Relaxed structures from a DFT study of HfI4 adsorbed on bare Si(100), with buckled dimers (p(2×2))

They can include metastable forms and reference structures, such as a clean host or a free molecule. Learned potentials proposed many of the starting structures, and made any amorphous part.

A slab (H16HfI4Si56), relaxed in r2SCAN+rVV10 with the first 32 atoms held:
77
Lattice="10.8715 0 0 0 10.8715 0 0 0 30" pbc="T T F"
H 0.814 0.797 5.007
H 6.227 0.815 5
H 1.92 1.904 5.007
H 7.338 1.927 5
H 3.515 3.532 5.007
H 8.969 3.509 5
H 4.622 4.638 5.007
H 10.08 4.62 5
H 6.25 6.233 5.007
H 0.791 6.251 5
H 7.356 7.339 5.007
H 1.903 7.362 5
H 3.533 8.945 5
H 8.951 8.968 5.007
H 4.644 10.056 5
H 10.057 10.074 5.007
Si 0 0 5.929
Si 5.436 0 5.929
Si 2.718 2.718 5.929
Si 8.154 2.718 5.929
Si 0 5.436 5.929
Si 5.436 5.436 5.929
Si 2.718 8.154 5.929
Si 8.154 8.154 5.929
Si 4.077 1.359 7.287
Si 9.513 1.359 7.287
Si 1.359 4.077 7.287
Si 6.795 4.077 7.287
Si 4.077 6.795 7.287
Si 9.513 6.795 7.287
Si 1.359 9.513 7.287
Si 6.795 9.513 7.287
Si 8.141 0.018 8.644
Si 5.475 2.683 8.634
Si 2.7 5.449 8.644
Si 8.194 5.396 8.638
Si 0.036 8.115 8.634
Si 5.399 8.191 8.634
Si 2.709 0.01 8.662
Si 10.838 2.752 8.658
Si 4.083 4.049 9.899
Si 6.8 6.79 9.857
Si 9.541 9.507 9.899
Si 1.326 1.392 9.977
Si 6.822 1.371 10.086
Si 9.514 4.076 10.129
Si 1.348 6.768 10.086
Si 4.056 9.534 10.071
Si 5.472 5.416 11.165
Si 8.174 8.118 11.165
Si 2.721 2.754 11.294
Si 10.836 10.869 11.294
Si 5.418 0.039 11.45
Si 2.68 8.172 11.45
Si 8.161 2.711 11.549
Si 0.008 5.429 11.549
Si 4.147 6.709 12.582
Si 6.881 9.443 12.581
Si 6.612 4.083 12.745
Si 9.507 6.978 12.744
Si 4.101 1.515 12.776
Si 1.203 9.489 12.776
Si 9.614 1.309 12.857
Si 1.409 3.976 12.857
Si 2.046 0.672 13.492
Si 7.545 6.045 13.677
Si 3.437 4.819 13.79
Si 5.81 7.78 13.828
Si 8.771 10.153 13.79
Si 0.479 2.24 14.189
Si 5.064 3.115 14.266
Si 10.475 8.526 14.266
I 3.577 6.064 16.259
I 7.525 10.013 16.258
I 8.017 5.573 16.383
Hf 6.066 7.524 16.414
I 5.233 8.357 18.862

A slab (H16HfI4Si56), relaxed in r2SCAN+rVV10 with the first 32 atoms held:
77
Lattice="10.8715 0 0 0 10.8715 0 0 0 30" pbc="T T F"
H 0.814 0.797 5.007
H 6.227 0.815 5
H 1.92 1.904 5.007
H 7.338 1.927 5
H 3.515 3.532 5.007
H 8.969 3.509 5
H 4.622 4.638 5.007
H 10.08 4.62 5
H 6.25 6.233 5.007
H 0.791 6.251 5
H 7.356 7.339 5.007
H 1.903 7.362 5
H 3.533 8.945 5
H 8.951 8.968 5.007
H 4.644 10.056 5
H 10.057 10.074 5.007
Si 0 0 5.929
Si 5.436 0 5.929
Si 2.718 2.718 5.929
Si 8.154 2.718 5.929
Si 0 5.436 5.929
Si 5.436 5.436 5.929
Si 2.718 8.154 5.929
Si 8.154 8.154 5.929
Si 4.077 1.359 7.287
Si 9.513 1.359 7.287
Si 1.359 4.077 7.287
Si 6.795 4.077 7.287
Si 4.077 6.795 7.287
Si 9.513 6.795 7.287
Si 1.359 9.513 7.287
Si 6.795 9.513 7.287
Si 8.141 0.009 8.646
Si 5.478 2.679 8.638
Si 2.71 5.449 8.646
Si 8.192 5.398 8.63
Si 0.04 8.112 8.638
Si 5.392 8.198 8.639
Si 2.708 0.01 8.656
Si 10.835 2.755 8.655
Si 4.09 4.048 9.908
Si 6.801 6.79 9.851
Si 9.543 9.5 9.908
Si 1.327 1.392 9.963
Si 6.817 1.354 10.087
Si 9.506 4.084 10.119
Si 1.365 6.773 10.087
Si 4.046 9.544 10.081
Si 5.474 5.435 11.177
Si 8.156 8.117 11.176
Si 10.834 0.008 11.282
Si 2.711 2.756 11.282
Si 5.404 0.044 11.47
Si 8.164 2.699 11.525
Si 0.02 5.427 11.526
Si 2.675 8.186 11.471
Si 4.171 6.746 12.596
Si 6.846 9.419 12.595
Si 9.63 1.331 12.836
Si 4.069 1.538 12.773
Si 1.389 3.961 12.837
Si 6.623 4.043 12.755
Si 9.548 6.967 12.755
Si 1.18 9.521 12.773
Si 7.554 6.036 13.465
Si 2.058 0.66 13.595
Si 3.375 4.878 13.766
Si 8.712 10.217 13.766
Si 5.901 7.691 13.898
Si 0.447 2.272 14.246
Si 5.003 3.16 14.276
Si 10.429 8.587 14.277
I 3.131 6.341 16.099
I 7.246 10.473 16.092
Hf 5.033 8.561 16.273
I 3.1 10.488 16.321
I 5.879 7.726 18.671
